Relaxed crystal structures

Y5NiPb3 (P63/mcm), relaxed in r2SCAN:
{"group": "P6_3/mcm", "cell": {"a": 9.118, "c": 6.754}, "sites": [["Y", "4d", "1/3", "2/3", 0], ["Y", "6g", 0.2378, 0, 0.25], ["Ni", "2b", 0, 0, 0], ["Pb", "6g", 0.6003, 0, 0.25]]}

YNiC (P42/mmc), relaxed in r2SCAN:
{"group": "P4_2/mmc", "cell": {"a": 3.613, "c": 6.94}, "sites": [["Y", "2e", 0, 0, 0.25], ["Ni", "2b", 0.5, 0.5, 0], ["C", "2c", 0, 0.5, 0]]}

YNiN (P42/mmc), relaxed in r2SCAN:
{"group": "P4_2/mmc", "cell": {"a": 3.607, "c": 6.601}, "sites": [["Y", "2e", 0, 0, 0.25], ["Ni", "2b", 0.5, 0.5, 0], ["N", "2c", 0, 0.5, 0]]}

Y2NiC2 (I4/mmm), relaxed in r2SCAN:
{"group": "I4/mmm", "cell": {"a": 3.605, "c": 12.176}, "sites": [["Y", "4e", 0, 0, 0.3514], ["Ni", "2a", 0, 0, 0], ["C", "4e", 0, 0, 0.1489]]}

Y4Ni2C5 (Pmm2), relaxed in r2SCAN:
{"group": "Pmm2", "cell": {"a": 3.647, "b": 11.624, "c": 3.682}, "sites": [["Y", "1a", 0, 0, 0], ["Y", "2h", 0.5, 0.2045, 0.4968], ["Y", "1d", 0.5, 0.5, 0.7933], ["Ni", "2g", 0, 0.3839, 0.3022], ["C", "1c", 0.5, 0, 0.5053], ["C", "2g", 0, 0.2322, 0.0007], ["C", "2g", 0, 0.3337, 0.8039]]}

Y3Ni3C2 (P-4m2), relaxed in r2SCAN:
{"group": "P-4m2", "cell": {"a": 3.578, "c": 10.232}, "sites": [["Y", "1a", 0, 0, 0], ["Y", "2e", 0, 0, 0.3387], ["Ni", "2f", 0.5, 0.5, 0.1748], ["Ni", "1c", 0.5, 0.5, 0.5], ["C", "2g", 0, 0.5, 0.1697]]}

YNiC (I41md), relaxed in r2SCAN:
{"group": "I4_1md", "cell": {"a": 3.621, "c": 12.205}, "sites": [["Y", "4a", 0, 0, 0], ["Ni", "4a", 0, 0, 0.5849], ["C", "4a", 0, 0, 0.4177]]}

YNiC (P4/mmm), relaxed in r2SCAN:
{"group": "P4/mmm", "cell": {"a": 3.567, "c": 3.6}, "sites": [["Y", "1a", 0, 0, 0], ["Ni", "1d", 0.5, 0.5, 0.5], ["C", "1c", 0.5, 0.5, 0]]}
